Relaxed structures: Fm-3m HgF2(110) on I-42d CuBSe2(101)

4 cells of HgF2(110) on 3 of CuBSe2(101), with [1-11] along [1-3-1]; the film is strained by +1.0% and −0.8% in the plane and −0.1% along its normal. The learned potential PET-MAD placed the film on the substrate, for up to three pairs of terminations. DFT then relaxed up to 6 Å on each side of the interface, with the rest of the substrate held and the rest of the film rigid, and the same atoms of each slab alone.

The interface (24 B, 24 Cu, 96 F, 48 Hg and 48 Se atoms), relaxed in r2SCAN+rVV10:
240
Lattice="7.91 5.4954 0 -7.91 5.4954 0 0 0 56" pbc="T T F"
Se -3.991 6.02 7.531
Se 1.282 6.02 7.531
Se 6.555 6.02 7.531
Se -1.547 3.812 8.229
Se 3.727 3.812 8.229
Se 1.09 9.307 8.229
B -2.347 1.992 8.415
B -4.984 7.487 8.415
B 0.29 7.487 8.415
B -2.644 5.412 8.949
B 2.629 5.412 8.949
B -0.008 10.907 8.949
Se 1.237 1.632 9.345
Se -1.399 7.128 9.345
Se 3.874 7.128 9.345
Cu -0.058 3.471 10.077
Cu -2.695 8.966 10.077
Cu 2.579 8.966 10.077
Se -3.705 5.069 10.703
Se 1.568 5.069 10.703
Se 6.841 5.069 10.703
Cu -5.27 6.785 11.236
Cu 0.004 6.785 11.236
Cu 5.277 6.785 11.236
Se -1.321 3.096 12.052
Se 3.953 3.096 12.052
Se 1.316 8.592 12.052
B -2.639 4.658 12.428
B 2.634 4.658 12.428
B -0.002 10.153 12.428
Se 1.075 0.86 12.996
Se -1.562 6.356 12.996
Se 3.712 6.356 12.996
B 0 2.55 13.574
B -2.637 8.046 13.574
B 2.637 8.046 13.574
Se -3.955 4.124 13.939
Se 1.318 4.124 13.939
Se -1.318 9.619 13.939
Cu -5.273 5.931 14.731
Cu 0 5.931 14.731
Cu 5.273 5.931 14.731
Se -1.075 2.125 15.309
Se -3.712 7.621 15.309
Se 1.562 7.621 15.309
Cu -2.637 3.815 15.887
Cu 2.637 3.815 15.887
Cu 0 9.311 15.887
Se -6.592 5.622 16.679
Se -1.318 5.622 16.679
Se 3.955 5.622 16.679
B 0 1.7 17.044
B -2.637 7.196 17.044
B 2.637 7.196 17.044
Se -4.198 3.39 17.623
Se 1.075 3.39 17.623
Se -1.562 8.886 17.623
B -5.273 5.08 18.201
B 0 5.08 18.201
B 5.273 5.08 18.201
Se -1.318 1.158 18.566
Se -3.955 6.654 18.566
Se 1.318 6.654 18.566
Cu -2.637 2.965 19.358
Cu 2.637 2.965 19.358
Cu 0 8.461 19.358
Se -6.357 4.646 19.945
Se -1.069 4.652 19.93
Se 4.181 4.658 19.945
Cu -0.022 0.827 20.53
Cu -2.653 6.325 20.518
Cu 2.577 6.314 20.553
Se 1.317 2.639 21.276
Se -1.333 8.145 21.256
Se 3.943 8.118 21.252
B -5.298 4.169 21.695
B 0.006 4.224 21.674
B 5.264 4.209 21.683
Se -4.205 5.861 22.24
Se 1.054 5.891 22.32
Se 6.35 5.877 22.274
B -2.689 2.093 22.784
B 2.628 2.064 22.805
B -0.06 7.611 22.806
Se -1.352 3.673 23.161
Se 3.932 3.663 23.222
Se 1.368 9.066 23.256
Cu -2.608 5.497 23.97
Cu 0.051 10.863 23.959
Cu 2.675 5.508 24.068
Se -1.265 7.312 24.444
Se 1.516 1.625 24.454
Se 4.346 7.111 24.546
Cu 0.1 3.452 24.898
Cu -2.694 9.065 25.264
F 1.432 4.779 25.471
F 6.829 4.857 25.535
F -3.796 4.952 25.452
Cu 2.992 8.764 25.514
F 1.632 9.686 26.498
F 4.305 4.825 26.584
Hg -5.16 6.678 26.626
Hg 6.105 6.727 26.731
F -0.03 2.799 26.775
F -3.017 7.68 26.812
Hg 2.269 6.708 26.941
Hg -0.434 6.897 26.931
F -3.461 2.765 27.158
F 6.707 5.312 28.431
F 2.525 2.619 28.498
F -1.268 5.31 28.483
F -5.082 5.513 28.572
Hg 0.596 3.877 28.742
Hg 4.603 3.862 28.651
Hg 0.723 9.532 28.669
F 2.574 5.313 28.754
F -1.214 8.132 28.789
F -1.384 2.478 28.907
Hg -3.249 3.987 28.929
F 2.546 8.221 28.955
F 4.665 5.244 30.577
F -7.208 5.344 30.571
F 0.603 5.296 30.627
Hg -5.277 6.725 30.649
F -3.337 8.049 30.587
Hg -1.321 1.137 30.71
F 0.71 2.55 30.689
F -3.233 5.378 30.656
Hg -1.281 6.73 30.68
Hg 2.609 6.68 30.717
F 0.625 8.089 30.739
F -3.32 2.511 30.793
F -1.322 2.579 32.621
F 2.633 2.579 32.621
Hg -3.3 3.953 32.621
Hg 0.655 3.953 32.621
Hg 4.61 3.953 32.621
F -5.277 5.327 32.621
F -1.322 5.327 32.621
F 2.633 5.327 32.621
F 6.588 5.327 32.621
F -1.322 8.075 32.621
F 2.633 8.075 32.621
Hg 0.655 9.448 32.621
Hg -1.322 1.205 34.577
F -3.3 2.579 34.577
F 0.655 2.579 34.577
F -7.255 5.327 34.577
F -3.3 5.327 34.577
F 0.655 5.327 34.577
F 4.61 5.327 34.577
Hg -5.277 6.701 34.577
Hg -1.322 6.701 34.577
Hg 2.633 6.701 34.577
F -3.3 8.075 34.577
F 0.655 8.075 34.577
F -1.322 2.579 36.533
F 2.633 2.579 36.533
Hg -3.3 3.953 36.533
Hg 0.655 3.953 36.533
Hg 4.61 3.953 36.533
F -5.277 5.327 36.533
F -1.322 5.327 36.533
F 2.633 5.327 36.533
F 6.588 5.327 36.533
F -1.322 8.075 36.533
F 2.633 8.075 36.533
Hg 0.655 9.448 36.533
Hg -1.322 1.205 38.489
F -3.3 2.579 38.489
F 0.655 2.579 38.489
F -7.255 5.327 38.489
F -3.3 5.327 38.489
F 0.655 5.327 38.489
F 4.61 5.327 38.489
Hg -5.277 6.701 38.489
Hg -1.322 6.701 38.489
Hg 2.633 6.701 38.489
F -3.3 8.075 38.489
F 0.655 8.075 38.489
F -1.322 2.579 40.445
F 2.633 2.579 40.445
Hg -3.3 3.953 40.445
Hg 0.655 3.953 40.445
Hg 4.61 3.953 40.445
F -5.277 5.327 40.445
F -1.322 5.327 40.445
F 2.633 5.327 40.445
F 6.588 5.327 40.445
F -1.322 8.075 40.445
F 2.633 8.075 40.445
Hg 0.655 9.448 40.445
Hg -1.322 1.205 42.401
F -3.3 2.579 42.401
F 0.655 2.579 42.401
F -7.255 5.327 42.401
F -3.3 5.327 42.401
F 0.655 5.327 42.401
F 4.61 5.327 42.401
Hg -5.277 6.701 42.401
Hg -1.322 6.701 42.401
Hg 2.633 6.701 42.401
F -3.3 8.075 42.401
F 0.655 8.075 42.401
Hg -3.297 3.951 44.349
Hg 0.658 3.951 44.349
Hg 4.613 3.951 44.349
F -5.355 5.316 44.349
F -1.4 5.316 44.349
F 2.555 5.316 44.349
F 6.51 5.316 44.349
Hg 0.658 9.446 44.349
F -1.245 2.588 44.351
F 2.71 2.588 44.351
F -1.245 8.084 44.351
F 2.71 8.084 44.351
F -3.098 2.529 46.305
F 0.857 2.529 46.305
F -7.457 5.36 46.301
F -3.502 5.36 46.301
F 0.453 5.36 46.301
F 4.407 5.36 46.301
F -3.098 8.024 46.305
F 0.857 8.024 46.305
Hg -1.324 1.2 46.375
Hg -5.279 6.695 46.375
Hg -1.324 6.695 46.375
Hg 2.631 6.695 46.375
Hg -3.296 3.948 48.316
Hg 0.659 3.948 48.316
Hg 4.614 3.948 48.316
Hg 0.659 9.443 48.316
F -0.909 2.627 48.429
F 3.046 2.627 48.429
F -5.688 5.273 48.425
F -1.733 5.273 48.425
F 2.222 5.273 48.425
F 6.177 5.273 48.425
F -0.909 8.122 48.429
F 3.046 8.122 48.429

The strained slab of Fm-3m HgF2(110) alone (96 F and 48 Hg atoms), relaxed in r2SCAN+rVV10:
144
Lattice="7.91 5.4954 0 -7.91 5.4954 0 0 0 35.84" pbc="T T F"
F 1.069 5.368 7.048
F 0.238 2.512 7.054
F -6.847 5.372 7.061
F -2.889 5.372 7.056
F 5.028 5.367 7.054
F -3.717 8.008 7.063
F 0.246 8.003 7.06
F 4.196 8.008 7.06
Hg -1.324 1.194 7.165
Hg -5.281 6.688 7.16
Hg -1.323 6.687 7.167
Hg 2.636 6.683 7.16
F -1.516 2.607 9.148
F 2.438 2.599 9.148
Hg -3.298 3.947 9.095
Hg 0.663 3.947 9.091
Hg 4.611 3.944 9.094
F 6.783 5.282 9.148
F -1.518 8.1 9.146
F 2.435 8.1 9.145
Hg 0.653 9.442 9.094
F -5.08 5.288 9.15
F -1.121 5.283 9.15
F 2.831 5.282 9.151
Hg -1.315 1.202 11.094
F -3.382 2.574 11.088
F 0.569 2.571 11.084
F -7.155 5.326 11.085
F -3.207 5.326 11.085
F 0.749 5.329 11.082
F 4.708 5.324 11.086
Hg -5.271 6.699 11.103
Hg -1.318 6.695 11.096
Hg 2.64 6.694 11.099
F -3.385 8.064 11.092
F 0.576 8.065 11.084
F -1.32 2.576 13.034
F 2.635 2.576 13.034
Hg -3.297 3.95 13.034
Hg 0.658 3.95 13.034
Hg 4.613 3.95 13.034
F -5.275 5.324 13.034
F -1.32 5.324 13.034
F 2.635 5.324 13.034
F 6.59 5.324 13.034
F -1.32 8.071 13.034
F 2.635 8.071 13.034
Hg 0.658 9.445 13.034
Hg -1.32 1.202 14.99
F -3.297 2.576 14.99
F 0.658 2.576 14.99
F -7.252 5.324 14.99
F -3.297 5.324 14.99
F 0.658 5.324 14.99
F 4.613 5.324 14.99
Hg -5.275 6.698 14.99
Hg -1.32 6.698 14.99
Hg 2.635 6.698 14.99
F -3.297 8.071 14.99
F 0.658 8.071 14.99
F -1.32 2.576 16.946
F 2.635 2.576 16.946
Hg -3.297 3.95 16.946
Hg 0.658 3.95 16.946
Hg 4.613 3.95 16.946
F -5.275 5.324 16.946
F -1.32 5.324 16.946
F 2.635 5.324 16.946
F 6.59 5.324 16.946
F -1.32 8.071 16.946
F 2.635 8.071 16.946
Hg 0.658 9.445 16.946
Hg -1.32 1.202 18.902
F -3.297 2.576 18.902
F 0.658 2.576 18.902
F -7.252 5.324 18.902
F -3.297 5.324 18.902
F 0.658 5.324 18.902
F 4.613 5.324 18.902
Hg -5.275 6.698 18.902
Hg -1.32 6.698 18.902
Hg 2.635 6.698 18.902
F -3.297 8.071 18.902
F 0.658 8.071 18.902
F -1.32 2.576 20.858
F 2.635 2.576 20.858
Hg -3.297 3.95 20.858
Hg 0.658 3.95 20.858
Hg 4.613 3.95 20.858
F -5.275 5.324 20.858
F -1.32 5.324 20.858
F 2.635 5.324 20.858
F 6.59 5.324 20.858
F -1.32 8.071 20.858
F 2.635 8.071 20.858
Hg 0.658 9.445 20.858
Hg -1.32 1.202 22.814
F -3.297 2.576 22.814
F 0.658 2.576 22.814
F -7.252 5.324 22.814
F -3.297 5.324 22.814
F 0.658 5.324 22.814
F 4.613 5.324 22.814
Hg -5.275 6.698 22.814
Hg -1.32 6.698 22.814
Hg 2.635 6.698 22.814
F -3.297 8.071 22.814
F 0.658 8.071 22.814
F -1.243 2.585 24.764
F 2.712 2.585 24.764
Hg -3.294 3.948 24.762
Hg 0.661 3.948 24.762
Hg 4.616 3.948 24.762
F -5.353 5.312 24.762
F -1.398 5.312 24.762
F 2.557 5.312 24.762
F 6.512 5.312 24.762
F -1.242 8.081 24.764
F 2.712 8.081 24.764
Hg 0.661 9.443 24.762
F -3.096 2.525 26.718
F 0.859 2.526 26.718
F -7.455 5.357 26.714
F -3.5 5.357 26.714
F 0.455 5.357 26.714
F 4.41 5.357 26.714
F -3.096 8.021 26.718
F 0.859 8.021 26.718
Hg -1.322 1.197 26.788
Hg -5.277 6.692 26.788
Hg -1.322 6.692 26.788
Hg 2.633 6.692 26.788
Hg -3.293 3.945 28.729
Hg 0.661 3.945 28.729
Hg 4.617 3.945 28.729
Hg 0.662 9.44 28.729
F -0.907 2.624 28.842
F 3.048 2.624 28.842
F -5.685 5.27 28.837
F -1.73 5.27 28.837
F 2.225 5.27 28.837
F 6.18 5.27 28.837
F -0.907 8.119 28.842
F 3.048 8.119 28.842

The interface (24 B, 24 Cu, 96 F, 48 Hg and 48 Se atoms), relaxed in r2SCAN+rVV10:
240
Lattice="7.91 5.4954 0 -7.91 5.4954 0 0 0 56" pbc="T T F"
Se -3.314 2.655 7.514
Se 1.959 2.655 7.514
Se -0.678 8.151 7.514
Cu 0.083 1.523 7.784
Cu -2.554 7.018 7.784
Cu 2.72 7.018 7.784
Cu -5.023 3.924 8.566
Cu 0.25 3.924 8.566
Cu 5.524 3.924 8.566
Se -4.029 6.006 9.116
Se 1.244 6.006 9.116
Se 6.517 6.006 9.116
B -2.696 2.156 9.415
B 2.577 2.156 9.415
B -0.06 7.652 9.415
Se -1.565 3.82 10.043
Se 3.709 3.82 10.043
Se 1.072 9.315 10.043
B 0.003 0.025 10.612
B -2.634 5.52 10.612
B 2.639 5.52 10.612
Se 1.303 1.599 10.979
Se -1.333 7.095 10.979
Se 3.94 7.095 10.979
Cu -0.002 3.41 11.769
Cu -2.639 8.906 11.769
Cu 2.634 8.906 11.769
Se -3.711 5.089 12.344
Se 1.562 5.089 12.344
Se 6.835 5.089 12.344
Cu -5.273 6.781 12.919
Cu 0 6.781 12.919
Cu 5.273 6.781 12.919
Se -1.318 3.092 13.71
Se 3.955 3.092 13.71
Se 1.318 8.588 13.71
B -2.637 4.666 14.075
B 2.637 4.666 14.075
B 0 10.161 14.075
Se 1.075 0.86 14.654
Se -1.562 6.356 14.654
Se 3.712 6.356 14.654
B 0 2.55 15.232
B -2.637 8.046 15.232
B 2.637 8.046 15.232
Se -3.955 4.124 15.597
Se 1.318 4.124 15.597
Se -1.318 9.619 15.597
Cu -5.273 5.931 16.389
Cu 0 5.931 16.389
Cu 5.273 5.931 16.389
Se -1.075 2.125 16.967
Se -3.712 7.621 16.967
Se 1.562 7.621 16.967
Cu -2.637 3.815 17.545
Cu 2.637 3.815 17.545
Cu 0 9.311 17.545
Se -6.592 5.622 18.337
Se -1.318 5.622 18.337
Se 3.955 5.622 18.337
B 0 1.7 18.702
B -2.637 7.196 18.702
B 2.637 7.196 18.702
Se -4.198 3.39 19.28
Se 1.075 3.39 19.28
Se -1.562 8.886 19.28
B -5.271 5.09 19.844
B 0.004 5.09 19.873
B 5.257 5.077 19.862
Se -1.317 1.144 20.242
Se 1.331 6.646 20.244
Se -3.948 6.653 20.236
Cu -2.558 3.001 20.963
Cu 0.04 8.479 20.97
Cu 2.603 2.943 21.084
Se -6.346 4.682 21.549
Se -1.042 4.689 21.636
Se 4.181 4.673 21.591
Cu -0.089 0.752 22.238
Cu 2.582 6.32 22.244
Cu -2.631 6.357 22.21
Se 3.952 8.166 22.8
Se -1.305 8.189 22.872
Se 1.205 2.584 22.968
B -5.254 4.231 23.244
B 5.262 4.233 23.319
B -0.018 4.282 23.433
B 2.913 2.181 23.839
Se -4.171 5.873 23.963
Se 1.083 5.943 24.039
Se 6.288 5.891 24.044
B -2.778 2.207 24.409
B -0.049 7.787 24.475
Se 3.956 3.59 24.761
Se 1.406 9.259 24.766
Se -1.274 3.628 24.911
F 4.417 7.477 25.528
F -0.733 7.576 25.622
Hg 2.072 5.494 26.467
F 0.352 1.502 26.693
Hg -2.156 5.433 26.744
Hg 6.24 5.51 26.702
F -4.039 4.08 26.914
Hg -5.875 5.468 26.938
F -3.923 6.883 26.868
F 0.054 9.609 27.114
F 0.009 5.207 27.333
F 4.068 5.483 27.325
F 2.103 4.013 28.442
F 2.013 6.877 28.449
F -1.846 1.389 28.546
Hg 0.087 2.824 28.599
F -1.861 6.845 28.62
F -1.967 4.014 28.722
Hg 4.005 8.153 28.688
Hg -3.866 8.255 28.702
F -1.993 9.582 28.704
F -5.848 6.862 28.806
Hg 0.047 8.166 28.783
F 2.052 9.552 28.881
Hg 2.047 5.438 30.533
F 3.99 6.796 30.533
F 0.012 1.396 30.605
F 0.123 4.122 30.557
F 3.969 4.123 30.613
Hg -1.919 5.441 30.621
Hg 6.007 5.488 30.596
F 0.108 6.787 30.588
F -3.832 6.855 30.631
F -3.853 4.072 30.678
Hg -5.873 5.48 30.688
F 0.009 9.602 30.681
F -1.91 1.336 32.554
Hg -3.888 2.71 32.554
Hg 0.067 2.71 32.554
F -5.865 4.084 32.554
F -1.91 4.084 32.554
F 2.045 4.084 32.554
F -5.865 6.832 32.554
F -1.91 6.832 32.554
F 2.045 6.832 32.554
Hg -3.888 8.205 32.554
Hg 0.067 8.205 32.554
F -1.91 9.579 32.554
F 0.067 1.336 34.51
F -3.888 4.084 34.51
F 0.067 4.084 34.51
F 4.022 4.084 34.51
Hg -5.865 5.458 34.51
Hg -1.91 5.458 34.51
Hg 2.045 5.458 34.51
Hg 6 5.458 34.51
F -3.888 6.832 34.51
F 0.067 6.832 34.51
F 4.022 6.832 34.51
F 0.067 9.579 34.51
F -1.91 1.336 36.466
Hg -3.888 2.71 36.466
Hg 0.067 2.71 36.466
F -5.865 4.084 36.466
F -1.91 4.084 36.466
F 2.045 4.084 36.466
F -5.865 6.832 36.466
F -1.91 6.832 36.466
F 2.045 6.832 36.466
Hg -3.888 8.205 36.466
Hg 0.067 8.205 36.466
F -1.91 9.579 36.466
F 0.067 1.336 38.422
F -3.888 4.084 38.422
F 0.067 4.084 38.422
F 4.022 4.084 38.422
Hg -5.865 5.458 38.422
Hg -1.91 5.458 38.422
Hg 2.045 5.458 38.422
Hg 6 5.458 38.422
F -3.888 6.832 38.422
F 0.067 6.832 38.422
F 4.022 6.832 38.422
F 0.067 9.579 38.422
F -1.91 1.336 40.379
Hg -3.888 2.71 40.379
Hg 0.067 2.71 40.379
F -5.865 4.084 40.379
F -1.91 4.084 40.379
F 2.045 4.084 40.379
F -5.865 6.832 40.379
F -1.91 6.832 40.379
F 2.045 6.832 40.379
Hg -3.888 8.205 40.379
Hg 0.067 8.205 40.379
F -1.91 9.579 40.379
F 0.067 1.336 42.335
F -3.888 4.084 42.335
F 0.067 4.084 42.335
F 4.022 4.084 42.335
Hg -5.865 5.458 42.335
Hg -1.91 5.458 42.335
Hg 2.045 5.458 42.335
Hg 6 5.458 42.335
F -3.888 6.832 42.335
F 0.067 6.832 42.335
F 4.022 6.832 42.335
F 0.067 9.579 42.335
F -1.833 1.345 44.284
Hg -3.885 2.708 44.282
Hg 0.07 2.708 44.282
F -1.988 4.072 44.282
F 1.967 4.072 44.282
F -5.788 6.841 44.284
F -1.833 6.841 44.284
F 2.122 6.841 44.284
Hg -3.885 8.203 44.282
Hg 0.07 8.203 44.282
F -1.988 9.568 44.282
F 1.967 9.568 44.282
F 0.269 1.286 46.238
F -4.091 4.117 46.234
F -0.136 4.117 46.234
F 3.819 4.117 46.234
F -3.686 6.781 46.238
F 0.269 6.781 46.238
F 4.224 6.781 46.238
F -0.136 9.613 46.234
Hg -5.867 5.452 46.309
Hg -1.912 5.452 46.309
Hg 2.043 5.452 46.309
Hg 5.998 5.452 46.309
Hg -3.884 2.705 48.25
Hg 0.071 2.705 48.25
Hg -3.884 8.2 48.25
Hg 0.071 8.2 48.25
F -1.497 1.384 48.363
F -2.321 4.03 48.358
F 1.634 4.03 48.358
F 5.589 4.03 48.358
F -5.452 6.879 48.363
F -1.497 6.879 48.363
F 2.458 6.879 48.363
F 1.634 9.526 48.358
